Relaxed structures: Pnma BiCuS2(100) on I4/mmm Tb2O2Te(102)

1 cell of BiCuS2(100) on 1 of Tb2O2Te(102), with [010] along [010]; the film is strained by +2.2% and +0.7% in the plane and −0.8% along its normal. The learned potential PET-MAD placed the film on the substrate, for up to three pairs of terminations. DFT then relaxed up to 6 Å on each side of the interface, with the rest of the substrate held and the rest of the film rigid, and the same atoms of each slab alone.

The interface (16 Bi, 16 Cu, 28 O, 32 S, 28 Tb and 14 Te atoms), relaxed in r2SCAN+rVV10:
134
Lattice="3.9171 0 0 0 14.6979 0 0 0 60.48" pbc="T T F"
Tb 3.917 8.597 6.901
O 1.957 9.524 7.147
Te 1.952 6.065 7.256
O 1.959 2.408 7.351
Tb 0 3.317 7.894
Tb 1.959 0.509 8.526
Te 3.909 12.558 8.904
O 0 1.444 9.01
O 3.917 8.83 8.984
Tb 1.957 9.795 9.42
Tb 3.916 6.849 10.05
Te 1.96 4.132 10.585
O 1.958 7.823 10.589
O 1.959 0.498 10.689
Tb 3.916 1.386 11.268
Tb 1.958 13.172 11.664
O 0 6.765 12.246
Te 0 10.439 12.246
O 0 14.114 12.246
Tb 1.959 7.693 12.831
Tb 0 4.793 13.319
Te 1.959 2.046 13.903
O 1.959 5.721 13.903
O 1.959 13.07 13.903
Tb 0 13.998 14.488
Tb 1.959 11.098 14.976
O 0 4.677 15.561
Te 0 8.351 15.561
O 0 12.026 15.561
Tb 1.959 5.605 16.145
Tb 0 2.705 16.633
O 1.959 3.633 17.218
O 1.959 10.982 17.218
Te 1.959 14.656 17.218
Tb 0 11.91 17.802
Tb 1.959 9.01 18.29
O 0 2.589 18.875
Te 0 6.264 18.875
O 0 9.938 18.875
Tb 1.959 3.517 19.459
Tb 0 0.618 19.948
O 1.959 1.545 20.532
O 1.959 8.894 20.532
Te 1.959 12.569 20.532
Tb 0 9.822 21.116
Tb 1.959 6.923 21.605
O 0 0.501 22.189
Te 0 4.176 22.189
O 0 7.85 22.189
Tb 1.959 1.429 22.774
Tb 0 13.228 23.262
O 1.959 6.806 23.846
Te 1.959 10.481 23.846
O 1.959 14.155 23.846
Tb 0 7.76 24.438
Tb 1.959 4.851 24.873
O 0 5.771 25.43
Te 0 2.063 25.475
O 0 13.087 25.533
Tb 1.959 14.031 26.046
Tb 0 11.119 26.768
O 1.959 4.842 27.104
O 1.958 12.125 27.225
Te 1.959 8.432 27.297
Tb 0 5.73 27.675
Tb 1.959 2.893 28.166
O 0 3.747 28.612
Te 0 0.117 28.701
O 0 11.285 28.998
Tb 1.958 12.137 29.428
S 0.004 6.232 30.539
Bi 1.962 7.98 30.942
S 1.959 2.788 30.951
Cu 0.001 4.097 31.373
Bi 3.916 0.8 31.497
S 1.959 13.578 31.931
S 0.004 10.267 32.027
Cu 1.963 11.392 32.517
S 1.963 7.407 33.573
S 0.002 4.179 33.686
Bi 1.96 2.47 34.234
Cu 1.962 13.552 34.3
Cu 0.004 6.363 34.384
Bi 0.006 9.523 34.501
S 0.003 14.634 34.992
S 1.963 11.347 35.071
S 1.962 2.909 36.739
S 0.006 6.128 36.659
Bi 1.962 7.826 37.308
Cu 0.002 3.934 37.441
Cu 1.961 11.286 37.379
Bi 0 0.481 37.516
S 0.002 10.257 38.081
S 1.961 13.476 38.164
S 0.001 4.064 39.722
S 1.962 7.284 39.811
Bi 1.961 2.365 40.367
Cu 1.963 13.603 40.448
Cu 0.005 6.257 40.507
Bi 0.007 9.71 40.583
S 0.005 14.633 41.144
S 1.963 11.414 41.229
S 0.006 6.128 42.788
S 1.962 2.909 42.868
Bi 1.962 7.826 43.437
Cu 1.961 11.286 43.508
Bi 0 0.481 43.645
Cu 0.002 3.934 43.57
S 0.002 10.257 44.21
S 1.961 13.476 44.293
S 0.001 4.064 45.851
S 1.962 7.284 45.94
Bi 1.961 2.365 46.496
Cu 0.005 6.257 46.636
Cu 1.963 13.603 46.577
Bi 0.007 9.71 46.712
S 0.005 14.633 47.273
S 1.963 11.414 47.358
S 0.005 6.087 48.927
S 1.961 2.891 49.007
Cu 1.963 11.244 49.623
Cu 0.002 3.92 49.743
Bi 1.963 7.782 49.667
Bi 3.915 0.512 49.818
S 1.961 13.46 50.248
S 0.004 10.24 50.402
S 3.904 3.689 52.023
Cu 0.01 5.908 52.067
S 1.966 7.079 52.121
Cu 1.95 13.447 52.486
S 0.001 0.226 52.941
Bi 0.004 9.896 52.949
Bi 1.909 2.183 53.254
S 1.964 11.53 53.62

The strained slab of Pnma BiCuS2(100) alone (16 Bi, 16 Cu and 32 S atoms), relaxed in r2SCAN+rVV10:
64
Lattice="3.9171 0 0 0 14.6979 0 0 0 38.4" pbc="T T F"
S 3.775 6.087 7.589
Bi 3.898 0.425 7.87
S 2.238 2.364 8.241
Bi 1.832 7.722 8.305
Cu 3.41 4.248 8.733
S 3.902 10.38 9.109
Cu 1.943 11.54 9.127
S 1.999 13.739 9.203
S 1.946 7.34 10.833
S 0.037 4.108 10.895
Bi 2.005 2.35 11.406
Cu 1.989 13.6 11.498
Cu 3.91 6.306 11.595
Bi 3.909 9.734 11.604
S 0.024 14.674 12.175
S 1.952 11.438 12.294
S 1.964 2.911 13.935
S 0.007 6.13 13.854
Bi 1.964 7.828 14.503
Cu 0.003 3.936 14.636
Cu 1.962 11.288 14.574
Bi 0.001 0.483 14.711
S 0.004 10.258 15.276
S 1.962 13.477 15.359
S 0.002 4.065 16.917
S 1.963 7.286 17.006
Bi 1.962 2.366 17.562
Cu 1.965 13.605 17.643
Cu 0.006 6.259 17.702
Bi 0.008 9.711 17.778
S 0.006 14.635 18.339
S 1.965 11.416 18.424
S 0.007 6.13 19.983
S 1.964 2.911 20.064
Bi 1.964 7.828 20.632
Cu 1.962 11.288 20.703
Bi 0.001 0.483 20.84
Cu 0.003 3.936 20.765
S 0.004 10.258 21.405
S 1.962 13.477 21.488
S 0.002 4.065 23.046
S 1.963 7.286 23.135
Bi 1.962 2.366 23.692
Cu 0.006 6.259 23.831
Cu 1.965 13.605 23.772
Bi 0.008 9.711 23.907
S 0.006 14.635 24.468
S 1.965 11.416 24.553
S 0.006 6.088 26.122
S 1.962 2.893 26.202
Cu 1.965 11.246 26.818
Cu 0.004 3.922 26.938
Bi 1.964 7.784 26.862
Bi 3.917 0.514 27.013
S 1.962 13.461 27.443
S 0.006 10.242 27.597
S 3.905 3.69 29.218
Cu 0.011 5.91 29.262
S 1.968 7.081 29.316
Cu 1.952 13.449 29.681
S 0.003 0.228 30.136
Bi 0.005 9.898 30.144
Bi 1.911 2.185 30.449
S 1.965 11.531 30.815
